Relaxed structures from a DFT study of these cases:
- the sublimation Zn4(C5H9O)4(Et)4(s) → Zn4(C5H9O)4(Et)4(g) (C5H9O has SMILES [O-]C1CCCC1); molecular crystal, 2 formula units per primitive cell
- the sublimation 1/4 Zn4(C5H9O)4(Et)4(s) → ZnC7H14O(g) (C5H9O has SMILES [O-]C1CCCC1); molecular crystal, 2 formula units per primitive cell
- solid Zn4(C5H9O)4(Et)4 (C5H9O has SMILES [O-]C1CCCC1); molecular crystal, 2 formula units per primitive cell
- gaseous Zn4(C5H9O)4(Et)4 (C5H9O has SMILES [O-]C1CCCC1); 2 formula units per primitive cell
- gaseous ZnC7H14O, the monomer of Zn4(C5H9O)4(Et)4 (C5H9O has SMILES [O-]C1CCCC1); 2 formula units per primitive cell

They can include metastable forms, forms that only their symmetry keeps from distorting, and reference structures, such as a clean host or a free molecule. Many lattices were held, and may come from another functional.

The crystal (ZnC7H14O), relaxed in rev-vdW-DF2 with the lattice free:
{"group": "P2_1", "cell": {"a": 7.952, "b": 19.103, "c": 10.44, "beta": 98.45}, "sites": [["C", "2a", 0.0118, 0.2722, 0.7858], ["C", "2a", 0.0216, 0.7415, 0.438], ["C", "2a", 0.0249, 0.709, 0.3044], ["C", "2a", 0.0317, 0.3641, 0.1364], ["C", "2a", 0.0888, 0.8333, 0.2878], ["C", "2a", 0.0929, 0.3131, 0.2468], ["C", "2a", 0.1163, 0.9933, 0.655], ["C", "2a", 0.1175, 0.8113, 0.4325], ["C", "2a", 0.1379, 0.1427, 0.0492], ["C", "2a", 0.1512, 0.1094, 0.1844], ["C", "2a", 0.1726, 0.0296, 0.1617], ["C", "2a", 0.1734, 0.0417, 0.5526], ["C", "2a", 0.1949, 0.0216, 0.0179], ["C", "2a", 0.2482, 0.095, 0.9784], ["C", "2a", 0.2851, 0.4481, 0.6332], ["C", "2a", 0.3073, 0.5257, 0.9662], ["C", "2a", 0.3234, 0.5492, 0.1078], ["C", "2a", 0.3545, 0.5192, 0.5988], ["C", "2a", 0.3598, 0.5131, 0.4531], ["C", "2a", 0.3659, 0.7518, 0], ["C", "2a", 0.3833, 0.3967, 0.5586], ["C", "2a", 0.4116, 0.4363, 0.4329], ["C", "2a", 0.4148, 0.7401, 0.8641], ["C", "2a", 0.4282, 0.814, 0.8104], ["C", "2a", 0.4346, 0.8255, 0.0432], ["C", "2a", 0.4477, 0.1996, 0.4855], ["C", "2a", 0.4774, 0.2072, 0.6336], ["C", "2a", 0.4844, 0.3547, 0.0721], ["H", "2a", 0.0037, 0.1397, 0.0021], ["H", "2a", 0.0199, 0.8832, 0.2716], ["H", "2a", 0.0219, 0.3387, 0.0406], ["H", "2a", 0.0241, 0.7633, 0.1178], ["H", "2a", 0.0307, 0.9514, 0.6116], ["H", "2a", 0.0466, 0.0219, 0.7226], ["H", "2a", 0.0603, 0.0012, 0.185], ["H", "2a", 0.0671, 0.1659, 0.7166], ["H", "2a", 0.0725, 0.0076, 0.9596], ["H", "2a", 0.0748, 0.8511, 0.497], ["H", "2a", 0.0945, 0.8859, 0.8557], ["H", "2a", 0.1101, 0.3415, 0.3401], ["H", "2a", 0.1126, 0.2524, 0.551], ["H", "2a", 0.1187, 0.4092, 0.1347], ["H", "2a", 0.1474, 0.4468, 0.5956], ["H", "2a", 0.1496, 0.2838, 0.8003], ["H", "2a", 0.1536, 0.688, 0.3], ["H", "2a", 0.1757, 0.1983, 0.0528], ["H", "2a", 0.2027, 0.5704, 0.1321], ["H", "2a", 0.2118, 0.8406, 0.2527], ["H", "2a", 0.2141, 0.4824, 0.949], ["H", "2a", 0.2202, 0.2927, 0.236], ["H", "2a", 0.2253, 0.9673, 0.7147], ["H", "2a", 0.2257, 0.7503, 0.9909], ["H", "2a", 0.2306, 0.5237, 0.4019], ["H", "2a", 0.2309, 0.1031, 0.8728], ["H", "2a", 0.2443, 0.0113, 0.4879], ["H", "2a", 0.2539, 0.8019, 0.4668], ["H", "2a", 0.2643, 0.0807, 0.6005], ["H", "2a", 0.2665, 0.1299, 0.2457], ["H", "2a", 0.2834, 0.009, 0.2267], ["H", "2a", 0.2866, 0.9806, 0.0017], ["H", "2a", 0.2982, 0.8343, 0.7791], ["H", "2a", 0.301, 0.4381, 0.7383], ["H", "2a", 0.3158, 0.3467, 0.5381], ["H", "2a", 0.3293, 0.8594, 0.063], ["H", "2a", 0.3344, 0.4136, 0.3468], ["H", "2a", 0.3467, 0.3436, 0.0577], ["H", "2a", 0.3533, 0.1578, 0.457], ["H", "2a", 0.3584, 0.2178, 0.6737], ["H", "2a", 0.3609, 0.5057, 0.1759], ["H", "2a", 0.3841, 0.1041, 0.0152], ["H", "2a", 0.3912, 0.2481, 0.4401], ["H", "2a", 0.4149, 0.71, 0.0683], ["H", "2a", 0.4198, 0.5906, 0.1304], ["H", "2a", 0.4291, 0.5032, 0.9467], ["H", "2a", 0.4347, 0.7505, 0.3343], ["H", "2a", 0.4466, 0.5514, 0.4188], ["H", "2a", 0.4546, 0.9326, 0.5826], ["H", "2a", 0.4585, 0.2147, 0.1273], ["H", "2a", 0.467, 0.6593, 0.3183], ["H", "2a", 0.473, 0.3237, 0.8672], ["H", "2a", 0.4863, 0.525, 0.6504], ["H", "2a", 0.4931, 0.884, 0.3829], ["H", "2a", 0.4968, 0.8157, 0.7261], ["H", "2a", 0.4985, 0.4117, 0.0833], ["O", "2a", 0.008, 0.1259, 0.2486], ["O", "2a", 0.0914, 0.6975, 0.544], ["O", "2a", 0.2579, 0.5779, 0.633], ["O", "2a", 0.2962, 0.6966, 0.7825], ["Zn", "2a", 0.0036, 0.594, 0.5596], ["Zn", "2a", 0.0478, 0.7312, 0.7282], ["Zn", "2a", 0.2373, 0.5949, 0.8297], ["Zn", "2a", 0.3478, 0.677, 0.592]]}

A free molecule (28 C, 56 H, 4 O and 4 Zn atoms), relaxed in rev-vdW-DF2:
92
pbc="F F F"
H 0.957 -3.499 -3.372
H 2.689 -3.729 -3.665
H 1.934 -2.158 -3.991
H 2.028 2.159 3.906
H 3.408 3.225 3.58
H 3.51 1.496 3.199
H -1.704 -1.315 4.336
H -3.062 -2.454 4.29
H -3.239 -0.831 3.597
H -1.915 1.621 -4.255
H -3.198 2.831 -4.068
H -3.418 1.196 -3.419
H 2.836 -2.463 4.825
H 3.332 -0.777 4.65
H 4.971 -1.712 3.161
H 3.972 -3.141 2.851
H 3.652 -0.342 -3.279
H 4.831 0.966 -3.507
H 2.765 0.871 -5.241
H 3.061 2.438 -4.454
H -3.38 -1.825 -4.623
H -2.931 -3.376 -3.908
H -4.511 -3.103 -2.224
H -4.995 -1.538 -2.881
H -2.681 2.57 4.851
H -2.362 3.874 3.699
H -4.4 3.251 2.695
H -4.403 1.659 3.454
H 0.753 -1.832 3.802
H 1.409 -0.218 3.468
H 3.716 -1.866 0.761
H 3.546 -0.333 1.665
H 3.882 2.265 -1.697
H 3.524 0.647 -1.071
H 1.085 0.261 -3.543
H 0.669 1.953 -3.913
H -1.696 -0.627 -3.4
H -0.858 -2.193 -3.518
H -3.467 -0.328 -1.48
H -3.748 -1.713 -0.397
H -1.346 0.978 3.52
H -0.376 2.473 3.403
H -3.313 0.646 1.648
H -3.657 2.113 0.709
H 1.596 -2.691 1.71
H 1.624 2.701 -1.842
H -1.736 -2.844 -1.293
H -1.481 3.051 1.271
H 2.208 -3.447 -1.18
H 3.267 -2.179 -1.782
H 3.126 2.864 1.088
H 1.665 3.553 1.787
H -2.909 -2.577 1.769
H -1.388 -3.069 2.503
H -2.851 2.853 -1.566
H -1.362 3.283 -2.397
C 1.941 -3.009 -3.289
C 2.835 2.368 3.183
C -2.538 -1.675 3.709
C -2.678 2.002 -3.555
C 2.955 -1.649 4.095
C 3.942 -2.044 2.962
C 3.778 0.754 -3.272
C 2.791 1.383 -4.267
C -3.07 -2.307 -3.684
C -4.126 -2.124 -2.549
C -2.539 2.789 3.783
C -3.767 2.38 2.919
C 1.621 -1.298 3.386
C 3.344 -1.421 1.696
C 3.337 1.332 -1.914
C 1.46 1.302 -3.511
C -1.764 -1.698 -3.139
C -3.381 -1.428 -1.394
C -1.356 2.028 3.172
C -3.185 1.744 1.632
C 1.84 -1.625 1.897
C 1.816 1.631 -2.046
C -1.91 -1.797 -1.618
C -1.677 2.036 1.676
C 2.235 -2.569 -1.849
C 2.289 2.641 1.774
C -2.05 -2.197 2.35
C -2.061 2.445 -2.221
O 1.025 -0.831 1.024
O 1.015 0.875 -1.117
O -0.998 -0.952 -0.901
O -0.9 1.102 0.913
Zn 1.074 -1.197 -1.057
Zn 1.211 1.224 0.949
Zn -1.064 -0.93 1.219
Zn -1.071 1.1 -1.187

A free molecule (28 C, 56 H, 4 O and 4 Zn atoms), relaxed in rev-vdW-DF2:
92
pbc="F F F"
H -2.448 3.317 1.619
H -4.161 3.01 1.959
H -3.468 2.554 0.391
H 4.804 0.078 3.603
H 3.073 0.092 3.983
H 3.781 1.41 3.037
H -0.624 4.673 -3.078
H -0.603 4.274 -1.35
H -1.669 3.385 -2.448
H -1.104 -4.822 -3.132
H -0.211 -3.358 -3.582
H -1.91 -3.244 -3.098
H 2.45 5.308 1.898
H 3.417 4.031 2.637
H 1.699 4.035 4.312
H 0.552 4.819 3.217
H -0.796 -0.181 3.811
H -0.708 -1.171 5.277
H -2.913 -1.291 3.586
H -2.348 -2.723 4.457
H -5.171 -1.585 -2.629
H -5.161 0.168 -2.385
H -4.032 0.229 -4.465
H -3.483 -1.442 -4.331
H 2.753 -2.4 -4.85
H 4.106 -1.56 -4.061
H 3.975 -3.719 -2.833
H 2.205 -3.602 -2.767
H 2.12 3.788 0.062
H 2.816 2.461 1.014
H -0.334 2.535 3.305
H 1.31 1.838 3.244
H 0.531 -2.946 4.07
H 1.315 -1.457 3.491
H -2.272 -2.341 1.521
H -1.785 -3.762 2.453
H -3.08 -1.833 -1.318
H -4.004 -0.633 -0.369
H -1.471 -0.829 -3.323
H -1.837 0.864 -3.711
H 1.118 -1.268 -3.381
H 2.203 0.058 -3.868
H 2.667 -2.602 -0.628
H 4.242 -1.996 -1.158
H -0.077 3.407 1.011
H 0.368 -3.175 1.67
H -2.855 1.212 -1.54
H 3.301 0.028 -1.728
H -2.715 1.273 3.119
H -3.748 0.512 1.913
H 3.614 -1.536 2.074
H 4.283 -0.204 1.138
H 1.436 3.288 -2.538
H 0.375 2.404 -3.631
H 0.384 -4.144 -1.213
H -1.304 -3.989 -0.745
C -3.262 2.588 1.474
C 3.808 0.319 3.192
C -0.665 3.834 -2.36
C -0.96 -3.757 -2.877
C 2.424 4.257 2.221
C 1.312 4.023 3.283
C -0.79 -1.22 4.181
C -2.056 -1.969 3.709
C -4.511 -0.711 -2.529
C -3.598 -0.503 -3.769
C 3.099 -1.981 -3.893
C 3.137 -3.012 -2.754
C 2.096 3.298 1.048
C 0.68 2.68 2.9
C 0.358 -1.999 3.527
C -1.661 -2.67 2.377
C -3.54 -0.827 -1.348
C -2.23 -0.034 -3.211
C 2.162 -0.904 -3.335
C 3.199 -2.147 -1.479
C 0.711 2.713 1.37
C -0.177 -2.33 2.13
C -2.454 0.191 -1.706
C 2.556 -0.781 -1.851
C -2.895 1.204 2.033
C 3.516 -0.449 1.896
C 0.447 2.802 -2.604
C -0.535 -3.564 -1.415
O 0.48 1.436 0.758
O -0.049 -1.196 1.235
O -1.255 0.062 -0.93
O 1.43 -0.446 -1.015
Zn -1.321 0.427 1.152
Zn 1.763 -0.16 1.056
Zn 0.388 1.303 -1.344
Zn -0.213 -1.716 -0.831

A free molecule (7 C, 14 H, 1 O and 1 Zn atoms), relaxed in rev-vdW-DF2:
23
pbc="F F F"
H -0.471 2.661 -2.55
H -1.614 2.638 -3.905
H -0.78 1.15 -3.42
H -2.892 2.672 -1.721
H -3.196 1.164 -2.586
H 2.841 -1.197 0.208
H 2.888 -0.075 1.567
H 1.909 -1.619 3.017
H 2.129 -2.858 1.777
H 0.722 -0.443 -0.535
H 1.131 1.048 0.359
H -0.123 -2.478 0.874
H -0.415 -2.241 2.615
H -0.029 0.194 2.356
O -1.466 -0.211 0.939
Zn -1.87 0.744 -0.519
C -1.258 2.063 -3.034
C -2.412 1.744 -2.071
C 2.234 -0.769 1.019
C 1.678 -1.874 1.97
C 0.99 -0.041 0.462
C 0.157 -1.87 1.753
C -0.153 -0.404 1.425

A free molecule (7 C, 14 H, 1 O and 1 Zn atoms), relaxed in rev-vdW-DF2:
23
pbc="F F F"
H -2.583 -3.354 -2.726
H -2.668 -1.868 -1.761
H -1.697 -3.237 -1.194
H -0.128 -2.948 -3.192
H -1.096 -1.586 -3.759
H -1.07 1.465 2.566
H 0.255 0.519 3.246
H 1.821 2.17 2.746
H 0.501 3.248 2.285
H -0.849 0.495 0.408
H -0.107 -0.862 1.303
H 0.648 2.577 -0.065
H 2.367 2.509 0.397
H 2.132 0.103 0.943
O 1.397 0.227 -0.976
Zn 0.312 -0.917 -1.82
C -1.992 -2.672 -2.091
C -0.776 -2.124 -2.851
C -0.055 1.094 2.361
C 0.945 2.262 2.085
C -0.022 0.217 1.091
C 1.371 2.097 0.618
C 1.295 0.583 0.388
